Relaxed structures: F-43m BeS(110) on F-43m GaP(110)

4 cells of BeS(110) on 3 of GaP(110), with [1-10] along [1-1-2]; the film is strained by −3.3% and −3.3% in the plane and +1.9% along its normal. The learned potential PET-MAD placed the film on the substrate, for up to three pairs of terminations. DFT then relaxed up to 6 Å on each side of the interface, with the rest of the substrate held and the rest of the film rigid, and the same atoms of each slab alone.

The interface (44 Be, 30 Ga, 30 P and 44 S atoms), relaxed in r2SCAN+rVV10:
148
Lattice="3.8427 5.4344 0 -7.6854 5.4344 0 0 0 50.4" pbc="T T F"
P -0.006 1.202 6.642
P -3.849 6.637 6.642
P -0.006 6.637 6.642
Ga -1.927 2.338 7.242
Ga -5.77 7.773 7.242
Ga -1.927 7.773 7.242
Ga 0 0.001 8.692
Ga -3.843 5.435 8.692
Ga -0.001 5.435 8.692
P -5.766 4.078 8.777
P -1.923 4.078 8.777
P 1.919 4.078 8.777
P -0.001 1.336 10.669
Ga -1.92 2.704 10.706
P -3.843 6.77 10.669
P -0.001 6.77 10.669
Ga -5.763 8.138 10.706
Ga -1.92 8.138 10.706
Ga 0 0 12.605
P -5.764 4.076 12.605
P -1.921 4.076 12.605
P 1.921 4.076 12.605
Ga -3.843 5.434 12.605
Ga 0 5.434 12.605
P 0 1.359 14.526
Ga -1.921 2.717 14.526
Ga 1.921 2.717 14.526
P -3.843 6.793 14.526
P 0 6.793 14.526
Ga -1.921 8.152 14.526
Ga 0 0 16.448
P -5.764 4.076 16.448
P -1.921 4.076 16.448
P 1.921 4.076 16.448
Ga -3.843 5.434 16.448
Ga 0 5.434 16.448
P 0 1.359 18.369
Ga -1.921 2.717 18.369
Ga 1.921 2.717 18.369
P -3.843 6.793 18.369
P 0 6.793 18.369
Ga -1.921 8.152 18.369
Ga 0.004 0.037 20.317
P -1.934 4.086 20.268
P 1.942 4.106 20.259
Ga -3.865 5.393 20.253
Ga 0.009 5.422 20.281
P -1.938 9.471 20.35
P -3.9 6.778 22.138
P -0.006 1.492 22.16
Ga -1.975 2.763 22.199
Ga 1.957 2.787 22.186
Ga -1.909 7.975 22.229
P 0.046 6.701 22.269
Ga 0.152 5.081 24.027
Ga -3.956 5.42 24.007
P -2.051 9.554 23.961
P 2.203 4.021 24.134
P -2.078 4.118 24.143
Ga -0.009 0.375 24.212
Be -4.664 8.557 25.967
S -2.588 9.145 26.044
Be -2.329 3.144 26.105
S -4.556 6.482 26.067
S 1.213 6.53 26.073
Be -6.56 5.855 26.174
S -0.414 3.658 26.457
Be -0.397 5.606 26.757
S -3.478 3.78 27.819
S 2.346 3.743 27.905
Be -3.607 5.818 27.862
Be 2.214 5.806 27.869
Be -1.543 8.53 27.861
S 0.329 0.996 27.984
S -1.661 6.497 27.986
Be 0.431 3.032 28.12
Be -2.579 3.102 29.634
S 1.289 6.471 29.648
S -2.495 9.171 29.647
S -0.624 3.753 29.742
Be -6.407 5.779 29.695
Be -0.652 5.805 29.713
S -4.471 6.467 29.662
Be -4.443 8.527 29.665
S 0.347 1.031 31.424
Be 0.32 3.086 31.424
S -3.496 3.749 31.424
S 2.268 3.749 31.424
Be -3.522 5.804 31.424
Be 2.242 5.804 31.424
S -1.575 6.466 31.424
Be -1.601 8.521 31.424
Be -2.562 3.086 33.177
S -0.614 3.749 33.177
Be -6.404 5.804 33.177
Be -0.64 5.804 33.177
S -4.457 6.466 33.177
S 1.308 6.466 33.177
Be -4.483 8.521 33.177
S -2.535 9.183 33.177
S 0.347 1.031 34.93
Be 0.32 3.086 34.931
S -3.496 3.749 34.93
S 2.268 3.749 34.93
Be -3.522 5.804 34.931
Be 2.242 5.804 34.931
S -1.575 6.466 34.93
Be -1.601 8.521 34.931
Be -2.562 3.086 36.684
S -0.614 3.749 36.683
Be -6.404 5.804 36.684
Be -0.64 5.804 36.684
S -4.457 6.466 36.683
S 1.308 6.466 36.683
Be -4.483 8.521 36.684
S -2.535 9.183 36.683
S 0.347 1.031 38.437
Be 0.32 3.086 38.437
S -3.496 3.749 38.437
S 2.268 3.749 38.437
Be -3.522 5.804 38.437
Be 2.242 5.804 38.437
S -1.575 6.466 38.437
Be -1.601 8.521 38.437
Be -2.559 3.085 40.16
S -0.608 3.744 40.198
Be -6.402 5.802 40.16
Be -0.638 5.802 40.16
S -4.45 6.461 40.198
S 1.314 6.461 40.198
Be -4.481 8.52 40.16
S -2.529 9.178 40.198
S 0.347 1.033 41.911
S -3.496 3.75 41.911
S 2.268 3.75 41.911
S -1.575 6.468 41.911
Be 0.319 3.089 41.987
Be -3.524 5.806 41.987
Be 2.24 5.806 41.987
Be -1.603 8.524 41.987
Be -2.278 2.891 43.283
Be -6.121 5.608 43.283
Be -0.357 5.608 43.283
Be -4.199 8.325 43.283
S -0.541 3.7 43.796
S -4.384 6.418 43.796
S 1.38 6.418 43.796
S -2.462 9.135 43.796

The strained slab of F-43m BeS(110) alone (44 Be and 44 S atoms), relaxed in r2SCAN+rVV10:
88
Lattice="3.8427 5.4344 0 -7.6854 5.4344 0 0 0 32" pbc="T T F"
S -0.559 3.702 7.123
S -4.402 6.419 7.123
S 1.362 6.419 7.123
S -2.481 9.136 7.123
Be -2.31 2.902 7.617
Be -6.152 5.619 7.617
Be -0.388 5.619 7.617
Be -4.231 8.336 7.617
Be 0.307 3.089 8.93
Be -3.536 5.807 8.93
Be 2.228 5.807 8.93
Be -1.615 8.524 8.93
S 0.337 1.03 9.016
S -3.506 3.747 9.016
S 2.259 3.747 9.016
S -1.584 6.464 9.016
S -0.616 3.741 10.734
S -4.458 6.459 10.734
S 1.306 6.459 10.734
S -2.537 9.176 10.734
Be -2.565 3.082 10.767
Be -6.408 5.799 10.766
Be -0.644 5.799 10.766
Be -4.486 8.516 10.767
S 0.336 1.031 12.493
Be 0.31 3.086 12.493
S -3.507 3.748 12.493
S 2.257 3.748 12.493
Be -3.533 5.803 12.493
Be 2.231 5.803 12.493
S -1.585 6.465 12.493
Be -1.612 8.521 12.493
Be -2.572 3.086 14.247
S -0.624 3.748 14.246
Be -6.415 5.803 14.247
Be -0.651 5.803 14.247
S -4.467 6.465 14.246
S 1.297 6.465 14.246
Be -4.494 8.521 14.247
S -2.546 9.183 14.246
S 0.336 1.031 16
Be 0.31 3.086 16
S -3.507 3.748 16
S 2.257 3.748 16
Be -3.533 5.803 16
Be 2.231 5.803 16
S -1.585 6.465 16
Be -1.612 8.521 16
Be -2.572 3.086 17.753
S -0.624 3.748 17.753
Be -6.415 5.803 17.753
Be -0.651 5.803 17.753
S -4.467 6.465 17.753
S 1.297 6.465 17.753
Be -4.494 8.521 17.753
S -2.546 9.183 17.753
S 0.336 1.031 19.506
Be 0.31 3.086 19.506
S -3.507 3.748 19.506
S 2.257 3.748 19.506
Be -3.533 5.803 19.506
Be 2.231 5.803 19.506
S -1.585 6.465 19.506
Be -1.612 8.521 19.506
Be -2.57 3.085 21.229
Be -6.413 5.802 21.229
Be -0.648 5.802 21.229
Be -4.491 8.519 21.229
S -0.618 3.744 21.267
S -4.461 6.461 21.267
S 1.303 6.461 21.267
S -2.54 9.178 21.267
S 0.336 1.033 22.981
S -3.507 3.75 22.981
S 2.257 3.75 22.981
S -1.585 6.467 22.981
Be 0.308 3.089 23.057
Be -3.535 5.806 23.057
Be 2.229 5.806 23.057
Be -1.613 8.523 23.057
Be -2.289 2.89 24.353
Be -6.131 5.608 24.353
Be -0.367 5.608 24.353
Be -4.21 8.325 24.353
S -0.552 3.7 24.865
S -4.394 6.417 24.865
S 1.37 6.417 24.865
S -2.473 9.135 24.865
